Relaxed structures from a DFT study of these cases:
- the reaction La(NH3)* + NH3(g) → La(NH3)2* at a top La atom (originally bonded to 9 F) on LaF3(0001)
- the reaction La(NH3)2* + 3 F* → La vacancy + LaF3(NH3)2(g) at a top La atom (originally bonded to 9 F) on LaF3(0001)
- the reaction La* + 3 F* → La vacancy + LaF3(g) at a top La atom (originally bonded to 9 F) on LaF3(0001)
- the reaction La* + 3 F* + 2 NH3(g) → La vacancy + LaF3(NH3)2(g) at a top La atom (originally bonded to 9 F) on LaF3(0001)
- the etch reaction LaF3(s) + 2 NH3(g) → LaF3(NH3)2(g) of bulk LaF3 (P-3c1)
- a top La atom (originally bonded to 9 F) carrying 1 NH3 on LaF3(0001)
- a top La atom (originally bonded to 9 F) carrying 2 NH3 on LaF3(0001)

They can include metastable forms and reference structures, such as a clean host or a free molecule. Learned potentials proposed many of the starting structures, and made any amorphous part.

A slab (81 F, 6 H, 27 La and 2 N atoms), relaxed in r2SCAN+rVV10 with the first 24 atoms held:
116
Lattice="12.3864 0 0 6.1932 10.727 0 0 0 30" pbc="T T F"
F 9.851 0.834 6.003
F 6.738 0.966 6.004
F 1.99 1.778 6.003
F 3.66 4.408 6.004
F 12.938 4.535 6
F 8.18 5.353 6.004
F 9.845 7.982 6
F 6.738 8.114 6.003
F 14.376 8.937 6
F 10.323 3.577 6.57
F 16.513 7.152 6.57
F 10.322 10.725 6.57
F 0 0 7.025
F 6.193 3.575 7.03
F 12.386 7.151 7.018
La 8.314 2.275 7.205
La 4.007 2.389 7.205
La 12.455 2.486 7.204
La 14.505 5.848 7.205
La 10.198 5.968 7.205
La 6.259 6.062 7.205
La 8.312 9.424 7.204
La 16.392 9.543 7.204
La 12.455 9.638 7.205
F 14.451 3.579 8.012
F 8.259 7.151 8.014
F 14.449 10.724 8.014
F 2.275 0.901 8.412
F 5.829 1.146 8.428
F 10.469 1.517 8.413
F 8.477 4.478 8.418
F 12.029 4.728 8.407
F 4.269 5.104 8.425
F 14.665 8.053 8.405
F 5.837 8.308 8.407
F 10.464 8.672 8.405
F 8.101 2.132 9.597
F 12.675 2.379 9.607
F 3.981 2.645 9.6
F 14.279 5.737 9.609
F 6.487 5.957 9.602
F 10.215 6.217 9.61
F 8.108 9.294 9.606
F 12.663 9.493 9.609
F 16.382 9.782 9.606
F 4.132 0.01 10.368
F 10.315 3.57 10.359
F 4.133 7.143 10.368
La 2.112 1.218 10.842
La 10.272 1.218 10.842
La 12.365 4.723 10.833
La 8.298 4.779 10.847
La 6.189 8.297 10.826
La 14.496 8.348 10.826
La 10.289 8.383 10.828
F 12.386 0.003 10.917
La 6.189 1.16 10.865
F 6.19 3.582 10.889
La 4.089 4.784 10.853
F 12.384 7.152 10.981
F 14.44 3.586 11.298
F 8.265 7.152 11.289
F 14.441 10.713 11.295
F 4.225 2.135 12.048
F 8.423 2.588 12.039
F 12.092 2.449 12.06
F 10.39 5.656 12.065
F 5.915 6.005 12.053
F 14.668 6.161 12.058
F 16.601 9.262 12.056
F 12.093 9.63 12.061
F 8.454 9.753 12.061
F 6.518 8.353 13.239
F 10.171 0.9 13.261
F 6.465 1.259 13.338
F 1.887 1.478 13.26
F 4.039 4.496 13.327
F 12.688 4.833 13.267
F 8.05 4.987 13.284
F 10.237 8.046 13.253
F 14.239 8.551 13.257
F 10.329 3.567 13.693
F 16.52 7.169 13.655
F 10.297 10.715 13.692
La 6.105 6.054 14.448
La 4.097 2.248 14.526
La 8.383 2.422 14.519
La 12.322 2.47 14.458
La 10.303 5.84 14.469
La 14.569 6.013 14.451
La 16.471 9.435 14.452
La 8.355 9.541 14.461
La 12.279 9.586 14.453
F 6.186 10.715 14.674
F 12.394 7.14 14.808
F 6.184 3.596 14.86
F 14.444 3.613 15.039
F 8.25 7.141 15.005
F 14.432 10.693 15.016
F 2.452 0.823 15.694
F 10.44 1.731 15.695
F 8.806 4.494 15.72
F 11.85 4.491 15.7
F 14.95 8.019 15.686
F 5.681 8.12 15.66
F 10.339 8.887 15.68
F 5.577 0.767 15.782
F 4.166 5.518 15.759
H 6.913 1.519 17.083
N 7.769 2.068 17.073
N 4.008 2.986 17.089
H 4.058 4.002 17.106
H 3.099 2.698 17.431
H 7.627 2.951 17.547
H 8.503 1.562 17.553
H 4.705 2.603 17.715

A slab (81 F, 6 H, 27 La and 2 N atoms), relaxed in r2SCAN+rVV10 with the first 24 atoms held:
116
Lattice="12.3864 0 0 6.1932 10.727 0 0 0 30" pbc="T T F"
F 9.851 0.834 6.003
F 6.738 0.966 6.004
F 1.99 1.778 6.003
F 3.66 4.408 6.004
F 12.938 4.535 6
F 8.18 5.353 6.004
F 9.845 7.982 6
F 6.738 8.114 6.003
F 14.376 8.937 6
F 10.323 3.577 6.57
F 16.513 7.152 6.57
F 10.322 10.725 6.57
F 0 0 7.025
F 6.193 3.575 7.03
F 12.386 7.151 7.018
La 8.314 2.275 7.205
La 4.007 2.389 7.205
La 12.455 2.486 7.204
La 14.505 5.848 7.205
La 10.198 5.968 7.205
La 6.259 6.062 7.205
La 8.312 9.424 7.204
La 16.392 9.543 7.204
La 12.455 9.638 7.205
F 2.067 3.576 8.022
F 8.256 7.149 8.026
F 14.45 10.726 8.026
F 2.287 0.91 8.431
F 5.836 1.132 8.43
F 10.455 1.529 8.42
F 8.487 4.487 8.411
F 12.024 4.708 8.413
F 4.258 5.108 8.405
F 14.673 8.062 8.395
F 5.843 8.293 8.405
F 10.454 8.673 8.394
F 8.06 2.182 9.6
F 12.668 2.338 9.61
F 4.04 2.66 9.599
F 14.262 5.754 9.607
F 6.462 5.896 9.599
F 10.233 6.221 9.602
F 8.092 9.309 9.608
F 12.651 9.463 9.594
F 16.424 9.796 9.607
F 4.13 0.015 10.348
F 4.14 7.156 10.312
F 10.313 3.56 10.365
La 6.181 1.162 10.85
La 4.117 4.809 10.823
La 8.293 4.77 10.833
La 6.181 8.3 10.835
La 14.505 8.342 10.802
La 10.299 8.38 10.804
La 2.096 1.219 10.877
La 10.324 1.223 10.87
La 12.362 4.702 10.865
F 6.19 3.573 11.018
F 12.389 7.149 11.025
F 6.211 10.713 11.007
F 2.087 3.591 11.299
F 8.264 7.154 11.266
F 14.445 10.72 11.259
F 4.174 2.083 12.04
F 8.449 2.536 12.046
F 5.927 6.088 12.04
F 14.755 6.143 12.043
F 12.122 9.673 12.026
F 12.154 2.472 12.078
F 10.301 5.636 12.051
F 16.562 9.24 12.061
F 8.533 9.738 12.063
F 12.604 5.081 13.22
F 10.337 8.054 13.231
F 6.487 8.427 13.247
F 14.202 8.476 13.226
F 10.199 0.872 13.263
F 4.26 4.479 13.274
F 7.948 4.849 13.275
F 1.901 1.333 13.381
F 6.386 1.313 13.451
F 10.364 3.565 13.725
F 16.516 7.181 13.675
F 10.402 10.725 13.739
La 8.399 2.458 14.439
La 14.524 6.081 14.432
La 8.391 9.544 14.449
La 12.32 9.516 14.392
La 4.043 2.315 14.452
La 10.333 5.845 14.458
La 6.074 6.012 14.455
La 16.514 9.446 14.481
La 12.319 2.425 14.745
F 14.489 3.688 14.681
F 6.212 10.652 14.822
F 8.25 7.121 14.897
F 12.403 7.19 14.892
F 14.369 10.718 14.947
F 6.164 3.471 15.065
F 10.211 1.668 15.711
F 8.791 4.457 15.689
F 11.892 4.65 15.681
F 4.096 5.478 15.706
F 5.662 8.027 15.673
F 14.925 8.105 15.676
F 10.375 8.83 15.673
F 2.858 0.626 15.773
N 5.605 0.371 16.616
H 4.592 0.284 16.724
F 13.188 2.264 16.709
H 5.867 1.31 16.903
H 2.596 2.754 17.047
N 3.601 2.974 17.022
H 3.709 3.984 17.063
H 12.217 10.478 17.304
H 3.995 2.592 17.874

A slab (81 F, 6 H, 27 La and 2 N atoms), relaxed in r2SCAN+rVV10 with the first 24 atoms held:
116
Lattice="12.3864 0 0 6.1932 10.727 0 0 0 30" pbc="T T F"
F 9.851 0.834 6.003
F 6.738 0.966 6.004
F 1.99 1.778 6.003
F 3.66 4.408 6.004
F 12.938 4.535 6
F 8.18 5.353 6.004
F 9.845 7.982 6
F 6.738 8.114 6.003
F 14.376 8.937 6
F 10.323 3.577 6.57
F 16.513 7.152 6.57
F 10.322 10.725 6.57
F 0 0 7.025
F 6.193 3.575 7.03
F 12.386 7.151 7.018
La 8.314 2.275 7.205
La 4.007 2.389 7.205
La 12.455 2.486 7.204
La 14.505 5.848 7.205
La 10.198 5.968 7.205
La 6.259 6.062 7.205
La 8.312 9.424 7.204
La 16.392 9.543 7.204
La 12.455 9.638 7.205
F 14.451 3.585 7.995
F 8.266 7.148 8
F 14.444 10.722 8.011
F 2.246 0.897 8.433
F 5.827 1.164 8.422
F 10.493 1.507 8.405
F 8.48 4.473 8.421
F 12.021 4.734 8.417
F 4.277 5.092 8.438
F 14.653 8.042 8.405
F 5.848 8.332 8.38
F 10.471 8.671 8.41
F 8.172 2.106 9.599
F 12.684 2.448 9.622
F 3.896 2.619 9.62
F 14.286 5.722 9.624
F 6.505 6.041 9.58
F 10.218 6.203 9.622
F 8.156 9.261 9.611
F 12.636 9.493 9.621
F 16.361 9.75 9.582
F 4.115 0.047 10.416
F 4.146 7.127 10.395
F 10.307 3.551 10.451
F 6.182 3.596 10.574
F 0.019 0.002 10.672
La 6.193 1.189 10.843
La 10.291 1.181 10.814
La 8.281 4.805 10.832
La 6.199 8.31 10.771
La 14.503 8.345 10.819
La 10.291 8.396 10.844
La 2.093 1.255 10.887
La 12.362 4.723 10.855
La 4.082 4.756 10.862
F 12.389 7.159 10.98
F 8.289 7.16 11.238
F 14.416 10.7 11.204
F 14.433 3.607 11.355
F 5.956 5.85 12.02
F 16.642 9.306 12.016
F 4.343 2.271 12.102
F 12.141 2.338 12.087
F 8.216 2.691 12.071
F 10.438 5.663 12.089
F 14.669 6.192 12.079
F 12.005 9.637 12.103
F 8.453 9.837 12.098
F 9.78 0.871 13.121
F 6.734 8.115 13.105
F 6.495 1.144 13.264
F 12.71 4.8 13.321
F 8.156 5.119 13.289
F 10.182 8.069 13.331
F 14.216 8.6 13.255
F 2.06 1.65 13.372
F 4.002 4.593 13.409
F 4.201 7.278 13.637
F 10.319 3.441 13.707
F 18.472 10.684 13.697
F 4.017 0.091 13.961
La 6.177 6.13 14.381
La 16.436 9.575 14.429
La 8.325 2.311 14.463
La 12.414 2.392 14.509
La 10.303 5.744 14.474
La 14.609 6.08 14.455
La 8.171 9.513 14.469
La 12.228 9.615 14.469
La 4.178 2.375 14.639
F 6.246 3.67 14.638
F 12.368 7.145 14.827
F 8.297 7.099 15.138
F 14.379 10.656 15.086
F 2.144 3.675 15.213
F 10.493 1.298 15.507
F 5.966 8.505 15.477
F 5.955 1.061 15.692
F 8.785 4.274 15.715
F 11.775 4.383 15.739
F 14.979 8.048 15.679
F 1.207 0.646 15.759
F 4.292 5.811 15.773
F 10.29 9.041 15.804
H 9.886 10.63 16.727
N 3.567 0.901 16.899
H 4.669 4.519 16.919
N 4.697 3.516 17.097
H 2.654 1.026 17.32
H 5.628 3.266 17.411
H 4.289 1.146 17.563
H 4.058 3.337 17.862

A molecule (3 F, 6 H, 1 La and 2 N atoms), relaxed in r2SCAN+rVV10:
12
pbc="F F F"
La -0.38 -0.576 -0.09
F -1.62 -1.044 -1.779
F 0.732 1.322 -0.056
F -0.201 -1.917 1.577
N 2.122 -1.025 -1.105
H 2.757 -1.596 -0.56
H 2.405 -0.055 -0.987
H 2.265 -1.269 -2.078
N -1.933 1.301 1.156
H -2.122 1.196 2.146
H -2.789 1.629 0.724
H -1.237 2.035 1.053

A molecule (3 F, 6 H, 1 La and 2 N atoms), relaxed in r2SCAN+rVV10:
12
pbc="F F F"
La 0.968 0.308 -0.912
F 0.011 -0.306 -2.73
F 1.453 2.429 -0.764
F 2.49 -1.019 -0.16
N -0.369 -1.899 0.077
H 0.465 -2.43 0.309
H -0.786 -2.337 -0.738
H -1.022 -2.01 0.842
N -0.696 1.6 0.874
H -0.637 1.45 1.875
H -1.675 1.75 0.661
H -0.201 2.465 0.667
